Relaxed surfaces of Be5Cu15Mg13 (Cm)

Miller indices refer to the conventional cell with roughly a = 8.2 Å, b = 4.9 Å, c = 23.1 Å, beta = 96.8°. A slab's termination, or an adsorbate's site, needn't be the most stable one. Unless it was free, the lattice is the bulk crystal's, which may come from another functional.

A (001) slab (5 Be, 15 Cu and 13 Mg atoms), relaxed in r2SCAN with the first 19 atoms held:
33
Lattice="4.7693 0 0 -2.207 4.2279 0 0 0 35.4638" pbc="T T F"
Cu -0.622 3.267 11.758
Mg 4.009 0.46 12.248
Cu 1.562 0.497 13.752
Be 0.463 2.61 13.753
Cu 2.844 2.613 13.752
Mg 3.883 0.537 15.246
Cu 1.55 1.951 15.752
Mg -0.785 3.366 16.246
Cu 0.25 1.293 17.744
Be 2.636 1.293 17.742
Cu 1.531 3.408 17.744
Mg -0.922 3.449 19.239
Cu 3.718 0.637 19.74
Mg 1.386 2.05 20.24
Cu -1.065 2.092 21.737
Be -2.171 4.206 21.736
Cu 0.215 4.204 21.737
Mg 1.252 2.131 23.235
Cu -1.084 3.547 23.735
Mg -0.538 3.217 7.256
Mg 4.087 0.414 7.357
Mg 1.761 1.823 8.349
Cu -0.639 1.82 9.732
Cu 0.653 3.952 9.732
Be -1.733 3.94 9.797
Mg 1.694 1.864 11.263
Mg 3.56 0.733 24.235
Cu 1.112 0.77 25.726
Be 0 2.89 25.719
Cu 2.395 2.886 25.726
Mg 3.426 0.814 27.231
Cu 1.03 2.266 27.671
Mg -1.223 3.632 28.22

A (001) slab (10 Be, 30 Cu and 26 Mg atoms), relaxed in r2SCAN with the first 46 atoms held:
66
Lattice="4.9437 0 0 0 8.1574 0 0 0 37.2559" pbc="T T F"
Cu 2.472 2.226 11.758
Cu 0 6.304 11.758
Mg 0 0.888 12.248
Mg 2.472 4.967 12.248
Be 2.472 0.956 13.753
Cu 1.237 3 13.752
Cu 3.707 3 13.752
Be 0 5.035 13.753
Cu 1.235 7.079 13.752
Cu 3.709 7.079 13.752
Mg 0 1.037 15.246
Mg 2.472 5.116 15.246
Cu 0 3.764 15.752
Cu 2.472 7.843 15.752
Mg 2.472 2.415 16.246
Mg 0 6.494 16.246
Cu 1.235 0.457 17.744
Cu 3.708 0.457 17.744
Be 0 2.495 17.742
Cu 1.236 4.536 17.744
Cu 3.707 4.536 17.744
Be 2.472 6.573 17.742
Mg 2.472 2.576 19.239
Mg 0 6.655 19.239
Cu 0 1.229 19.74
Cu 2.472 5.307 19.74
Mg 0 3.956 20.24
Mg 2.472 8.035 20.24
Cu 1.237 1.995 21.737
Cu 3.706 1.995 21.737
Be 2.472 4.036 21.736
Cu 1.235 6.073 21.737
Cu 3.709 6.073 21.737
Be 0 8.115 21.736
Mg 2.472 0.034 23.235
Mg 0 4.112 23.235
Cu 2.472 2.765 23.735
Cu 0 6.844 23.735
Mg 0 1.408 24.197
Mg 2.472 5.487 24.197
Be 2.472 1.492 25.738
Cu 1.238 3.527 25.736
Cu 3.705 3.527 25.736
Be 0 5.571 25.738
Cu 1.234 7.606 25.736
Cu 3.71 7.606 25.736
Mg 0 6.168 7.207
Mg 0 0.926 7.367
Mg 2.472 4.493 7.355
Mg 2.472 7.581 8.282
Mg 0 3.527 8.491
Cu 1.235 1.491 9.726
Cu 3.709 1.491 9.726
Cu 1.249 5.556 9.728
Cu 3.694 5.556 9.728
Be 0 7.59 9.74
Be 2.472 3.518 9.869
Mg 2.472 7.669 11.228
Mg 0 3.602 11.319
Mg 0 1.561 27.225
Mg 2.472 5.64 27.215
Cu 2.472 0.329 27.653
Cu 0 4.34 27.682
Mg 2.472 2.932 28.245
Mg 0 6.971 28.203
Mg 2.472 7.764 29.963

A (001) slab with Cl added as an adsorbate (15 Be, 1 Cl, 45 Cu and 39 Mg atoms), relaxed in r2SCAN with the first 54 atoms held:
100
Lattice="-6.9763 4.2279 0 -0.3553 -8.4558 0 0 0 35.4638" pbc="T T F"
Mg -0.891 -5.24 6.02
Mg -3.098 -1.013 6.02
Mg -5.305 3.215 6.02
Mg -3.243 -3.815 6.119
Mg -5.45 0.413 6.119
Mg -0.681 0.413 6.119
Mg -5.569 -2.406 7.125
Mg -0.799 -2.406 7.125
Mg -3.006 1.822 7.125
Cu -0.992 -6.637 8.493
Cu -4.469 -4.505 8.493
Cu -3.199 -2.41 8.493
Cu -6.676 -0.277 8.493
Cu -1.906 -0.277 8.493
Cu -5.406 1.818 8.493
Be -2.087 -4.516 8.557
Be -4.294 -0.288 8.557
Be -6.501 3.94 8.557
Mg -5.641 -2.362 10.059
Mg -0.871 -2.362 10.059
Mg -3.078 1.866 10.059
Cu -0.978 -5.188 10.508
Cu -3.185 -0.96 10.508
Cu -5.392 3.267 10.508
Mg -3.322 -3.767 10.998
Mg -5.529 0.46 10.998
Mg -0.76 0.46 10.998
Cu -2.28 -5.843 12.502
Cu -5.769 -3.731 12.502
Cu -1 -3.731 12.502
Be -6.868 -1.618 12.503
Cu -4.487 -1.615 12.502
Be -2.099 -1.618 12.503
Cu -3.207 0.497 12.502
Cu -6.694 2.613 12.502
Be -4.306 2.61 12.503
Mg -3.449 -3.691 13.996
Mg -5.656 0.537 13.996
Mg -0.887 0.537 13.996
Cu -5.781 -2.277 14.502
Cu -1.012 -2.277 14.502
Cu -3.219 1.951 14.502
Mg -1.14 -5.09 14.996
Mg -3.347 -0.862 14.996
Mg -5.554 3.366 14.996
Cu -3.593 -5.048 16.494
Cu -7.082 -2.935 16.494
Be -4.696 -2.935 16.492
Cu -2.313 -2.935 16.494
Cu -5.8 -0.82 16.494
Cu -1.031 -0.82 16.494
Be -6.903 1.293 16.492
Cu -4.52 1.293 16.494
Be -2.133 1.293 16.492
Mg -1.28 -5.008 17.984
Mg -3.486 -0.781 17.985
Mg -5.693 3.448 17.982
Cu -3.615 -3.59 18.486
Cu -5.823 0.633 18.484
Cu -1.052 0.639 18.49
Mg -5.95 -2.177 18.98
Mg -1.182 -2.179 18.981
Mg -3.388 2.051 18.986
Cu -1.434 -6.362 20.484
Be -2.535 -4.251 20.48
Cu -4.923 -4.249 20.471
Cu -3.637 -2.138 20.482
Cu -7.133 -0.024 20.479
Be -4.741 -0.023 20.474
Cu -2.354 -0.028 20.479
Cu -5.841 2.086 20.468
Be -6.942 4.202 20.476
Mg -6.089 -2.09 21.959
Mg -1.319 -2.099 21.966
Mg -3.529 2.131 21.968
Cu -1.454 -4.912 22.486
Cu -3.664 -0.679 22.47
Cu -5.861 3.53 22.456
Mg -1.225 0.722 22.949
Mg -3.791 -3.49 22.957
Mg -5.987 0.734 22.952
Be -0.373 -5.563 24.436
Cu -6.231 -3.457 24.403
Cu -1.486 -3.443 24.446
Be -2.595 -1.313 24.44
Cu -2.763 -5.573 24.467
Cu -4.965 -1.319 24.483
Cu -0.171 -1.349 24.463
Cu -3.691 0.778 24.476
Be -4.802 2.883 24.456
Mg -3.935 -3.398 25.928
Mg -6.145 0.803 25.917
Mg -1.375 0.809 25.903
Cu -4.069 -6.1 26.416
Cu -6.365 -2.001 26.366
Cu -1.559 -1.942 26.381
Mg -6.42 -4.753 26.914
Mg -1.604 -4.804 26.899
Mg -3.8 -0.673 26.991
Cl -4.819 1.229 28.236

A (001) slab with Cl added as an adsorbate (15 Be, 1 Cl, 45 Cu and 39 Mg atoms), relaxed in r2SCAN with the first 54 atoms held:
100
Lattice="-6.9763 4.2279 0 -0.3553 -8.4558 0 0 0 35.4638" pbc="T T F"
Mg -1.579 -4.824 6.005
Mg -3.786 -0.596 6.005
Mg -5.993 3.632 6.005
Cu -6.303 -1.961 6.553
Cu -1.534 -1.961 6.553
Cu -3.741 2.267 6.553
Mg -3.906 -3.414 7.003
Mg -6.113 0.814 7.003
Mg -1.343 0.814 7.003
Cu -2.732 -5.569 8.497
Be -0.356 -5.565 8.503
Cu -6.221 -3.457 8.497
Cu -1.452 -3.457 8.497
Cu -4.939 -1.341 8.497
Be -2.563 -1.337 8.503
Cu -0.17 -1.341 8.497
Cu -3.659 0.771 8.497
Be -4.77 2.891 8.503
Mg -3.767 -3.498 10.017
Mg -5.974 0.73 10.017
Mg -1.204 0.73 10.017
Cu -1.439 -4.909 10.479
Cu -3.646 -0.681 10.479
Cu -5.853 3.547 10.479
Mg -6.079 -2.096 10.979
Mg -1.31 -2.096 10.979
Mg -3.517 2.131 10.979
Cu -1.42 -6.364 12.476
Cu -4.909 -4.252 12.476
Be -2.526 -4.25 12.478
Cu -3.627 -2.136 12.476
Cu -7.116 -0.024 12.476
Be -4.733 -0.022 12.478
Cu -2.347 -0.024 12.476
Cu -5.834 2.092 12.476
Be -6.94 4.206 12.478
Mg -5.946 -2.178 13.974
Mg -1.176 -2.178 13.974
Mg -3.383 2.05 13.974
Cu -3.613 -3.591 14.474
Cu -5.82 0.637 14.474
Cu -1.051 0.637 14.474
Mg -1.277 -5.007 14.975
Mg -3.484 -0.779 14.975
Mg -5.691 3.449 14.975
Cu -3.593 -5.048 16.47
Cu -7.082 -2.935 16.47
Be -4.696 -2.935 16.472
Cu -2.313 -2.935 16.47
Cu -5.8 -0.82 16.47
Cu -1.031 -0.82 16.47
Be -6.903 1.293 16.472
Cu -4.52 1.293 16.47
Be -2.133 1.293 16.472
Mg -1.14 -5.09 17.963
Mg -3.348 -0.861 17.96
Mg -5.554 3.366 17.963
Cu -3.572 -6.503 18.463
Cu -5.782 -2.28 18.463
Cu -1.007 -2.28 18.458
Mg -1.24 -7.918 18.962
Mg -3.448 -3.692 18.962
Mg -5.651 0.534 18.965
Cu -0.994 -3.735 20.449
Be -2.097 -1.619 20.438
Cu -6.687 2.61 20.449
Cu -2.276 -5.845 20.463
Cu -5.766 -3.733 20.463
Be -6.868 -1.618 20.455
Cu -4.483 -1.618 20.453
Cu -3.203 0.495 20.453
Be -4.306 2.609 20.455
Mg -1.108 -7.995 21.943
Mg -3.319 -3.773 21.943
Mg -5.52 0.455 21.964
Cu -0.96 -5.18 22.449
Cu -3.171 -0.968 22.433
Cu -5.391 3.249 22.449
Mg -3.421 -6.589 22.928
Mg -5.636 -2.374 22.928
Mg -0.856 -2.372 22.896
Cu -0.977 -6.642 24.445
Cu -4.458 -4.516 24.445
Be -2.071 -4.518 24.412
Cu -3.2 -2.424 24.43
Be -4.26 -0.309 24.376
Cu -1.894 -0.269 24.43
Be -6.491 3.927 24.412
Cu -6.677 -0.286 24.498
Cu -5.398 1.823 24.498
Mg -0.8 -2.405 25.747
Mg -3.327 -6.614 25.817
Mg -5.57 -2.446 25.817
Mg -5.308 0.327 26.689
Mg -1.023 -7.993 26.811
Mg -3.282 -3.85 26.811
Mg -2.993 -1.076 26.923
Mg -0.852 -5.172 27.046
Mg -5.348 3.148 27.046
Cl -6.494 1.045 28.593

A (001) slab with OH added as an adsorbate (15 Be, 45 Cu, 1 H, 39 Mg and 1 O atoms), relaxed in r2SCAN with the first 54 atoms held:
101
Lattice="-6.9763 4.2279 0 -0.3553 -8.4558 0 0 0 35.4638" pbc="T T F"
Mg -1.579 -4.824 6.005
Mg -3.786 -0.596 6.005
Mg -5.993 3.632 6.005
Cu -6.303 -1.961 6.553
Cu -1.534 -1.961 6.553
Cu -3.741 2.267 6.553
Mg -3.906 -3.414 7.003
Mg -6.113 0.814 7.003
Mg -1.343 0.814 7.003
Cu -2.732 -5.569 8.497
Be -0.356 -5.565 8.503
Cu -6.221 -3.457 8.497
Cu -1.452 -3.457 8.497
Cu -4.939 -1.341 8.497
Be -2.563 -1.337 8.503
Cu -0.17 -1.341 8.497
Cu -3.659 0.771 8.497
Be -4.77 2.891 8.503
Mg -3.767 -3.498 10.017
Mg -5.974 0.73 10.017
Mg -1.204 0.73 10.017
Cu -1.439 -4.909 10.479
Cu -3.646 -0.681 10.479
Cu -5.853 3.547 10.479
Mg -6.079 -2.096 10.979
Mg -1.31 -2.096 10.979
Mg -3.517 2.131 10.979
Cu -1.42 -6.364 12.476
Cu -4.909 -4.252 12.476
Be -2.526 -4.25 12.478
Cu -3.627 -2.136 12.476
Cu -7.116 -0.024 12.476
Be -4.733 -0.022 12.478
Cu -2.347 -0.024 12.476
Cu -5.834 2.092 12.476
Be -6.94 4.206 12.478
Mg -5.946 -2.178 13.974
Mg -1.176 -2.178 13.974
Mg -3.383 2.05 13.974
Cu -3.613 -3.591 14.474
Cu -5.82 0.637 14.474
Cu -1.051 0.637 14.474
Mg -1.277 -5.007 14.975
Mg -3.484 -0.779 14.975
Mg -5.691 3.449 14.975
Cu -3.593 -5.048 16.47
Cu -7.082 -2.935 16.47
Be -4.696 -2.935 16.472
Cu -2.313 -2.935 16.47
Cu -5.8 -0.82 16.47
Cu -1.031 -0.82 16.47
Be -6.903 1.293 16.472
Cu -4.52 1.293 16.47
Be -2.133 1.293 16.472
Mg -5.906 -5.09 17.963
Mg -1.138 -5.088 17.962
Mg -3.344 -0.862 17.962
Cu -5.782 -2.277 18.459
Cu -1.007 -2.278 18.459
Cu -3.215 1.949 18.461
Mg -1.236 -7.92 18.966
Mg -3.441 -3.692 18.964
Mg -5.65 0.537 18.963
Cu -2.271 -5.844 20.45
Cu -5.76 -3.728 20.448
Cu -4.477 -1.618 20.447
Be -4.654 -5.848 20.451
Cu -0.989 -3.731 20.454
Be -6.86 -1.613 20.463
Be -2.088 -1.619 20.455
Cu -3.194 0.49 20.458
Cu -6.684 2.609 20.453
Mg -5.517 0.446 21.947
Mg -3.31 -3.766 21.954
Mg -0.745 0.452 21.952
Cu -5.731 -5.182 22.429
Cu -0.965 -5.187 22.443
Cu -3.174 -0.978 22.447
Mg -3.421 -6.594 22.904
Mg -5.624 -2.374 22.949
Mg -0.841 -2.375 22.938
Cu -0.985 -6.655 24.443
Be -6.827 -4.52 24.402
Be -2.082 -4.541 24.406
Be -4.283 -0.31 24.395
Cu -5.388 1.798 24.409
Cu -4.463 -4.505 24.46
Cu -3.163 -2.429 24.466
Cu -6.662 -0.306 24.482
Cu -1.893 -0.292 24.463
Mg -0.782 -2.43 25.84
Mg -2.981 1.803 25.771
Mg -5.571 -2.427 25.873
Mg -5.395 0.425 26.771
Mg -0.7 0.354 26.814
Mg -5.257 3.152 26.827
Mg -0.897 -5.222 26.901
Mg -3.241 -3.839 26.852
Mg -3.099 -1.049 26.94
O -6.856 -2.521 27.65
H -6.346 -2.541 28.465

A (001) slab with OH added as an adsorbate (15 Be, 45 Cu, 1 H, 39 Mg and 1 O atoms), relaxed in r2SCAN with the first 54 atoms held:
101
Lattice="-6.9763 4.2279 0 -0.3553 -8.4558 0 0 0 35.4638" pbc="T T F"
Mg -1.579 -4.824 6.005
Mg -3.786 -0.596 6.005
Mg -5.993 3.632 6.005
Cu -6.303 -1.961 6.553
Cu -1.534 -1.961 6.553
Cu -3.741 2.267 6.553
Mg -3.906 -3.414 7.003
Mg -6.113 0.814 7.003
Mg -1.343 0.814 7.003
Cu -2.732 -5.569 8.497
Be -0.356 -5.565 8.503
Cu -6.221 -3.457 8.497
Cu -1.452 -3.457 8.497
Cu -4.939 -1.341 8.497
Be -2.563 -1.337 8.503
Cu -0.17 -1.341 8.497
Cu -3.659 0.771 8.497
Be -4.77 2.891 8.503
Mg -3.767 -3.498 10.017
Mg -5.974 0.73 10.017
Mg -1.204 0.73 10.017
Cu -1.439 -4.909 10.479
Cu -3.646 -0.681 10.479
Cu -5.853 3.547 10.479
Mg -6.079 -2.096 10.979
Mg -1.31 -2.096 10.979
Mg -3.517 2.131 10.979
Cu -1.42 -6.364 12.476
Cu -4.909 -4.252 12.476
Be -2.526 -4.25 12.478
Cu -3.627 -2.136 12.476
Cu -7.116 -0.024 12.476
Be -4.733 -0.022 12.478
Cu -2.347 -0.024 12.476
Cu -5.834 2.092 12.476
Be -6.94 4.206 12.478
Mg -5.946 -2.178 13.974
Mg -1.176 -2.178 13.974
Mg -3.383 2.05 13.974
Cu -3.613 -3.591 14.474
Cu -5.82 0.637 14.474
Cu -1.051 0.637 14.474
Mg -1.277 -5.007 14.975
Mg -3.484 -0.779 14.975
Mg -5.691 3.449 14.975
Cu -3.593 -5.048 16.47
Cu -7.082 -2.935 16.47
Be -4.696 -2.935 16.472
Cu -2.313 -2.935 16.47
Cu -5.8 -0.82 16.47
Cu -1.031 -0.82 16.47
Be -6.903 1.293 16.472
Cu -4.52 1.293 16.47
Be -2.133 1.293 16.472
Mg -1.139 -5.089 17.963
Mg -3.344 -0.861 17.963
Mg -5.555 3.366 17.962
Cu -5.78 -2.279 18.459
Cu -1.011 -2.282 18.461
Cu -3.215 1.949 18.458
Mg -3.444 -3.691 18.964
Mg -5.653 0.536 18.963
Mg -0.881 0.534 18.967
Be -4.658 -5.841 20.447
Cu -3.199 0.495 20.449
Cu -2.273 -5.846 20.453
Cu -5.766 -3.732 20.453
Cu -0.989 -3.739 20.461
Be -6.868 -1.618 20.458
Cu -4.482 -1.615 20.451
Be -2.091 -1.621 20.452
Cu -6.691 2.606 20.455
Mg -3.309 -3.771 21.944
Mg -5.527 0.455 21.946
Mg -0.751 0.45 21.966
Cu -3.162 -0.961 22.436
Cu -5.393 3.26 22.437
Cu -0.976 -5.205 22.461
Mg -5.63 -2.369 22.904
Mg -0.858 -2.376 22.949
Mg -3.068 1.848 22.901
Be -6.838 -4.518 24.44
Cu -4.452 -4.522 24.411
Be -2.079 -4.548 24.428
Cu -3.174 -2.432 24.42
Be -4.289 -0.303 24.357
Cu -5.418 1.802 24.427
Cu -0.977 -6.648 24.516
Cu -6.675 -0.303 24.489
Cu -1.897 -0.284 24.496
Mg -5.545 -2.417 25.757
Mg -3.014 1.803 25.759
Mg -0.788 -2.434 25.859
Mg -3.254 -3.828 26.783
Mg -3.132 -1.063 26.846
Mg -5.414 0.409 26.805
Mg -0.675 0.37 26.924
Mg -5.258 3.182 26.871
Mg -0.866 -5.24 27.105
O -1.156 -6.731 28.299
H -1.827 -6.736 28.984
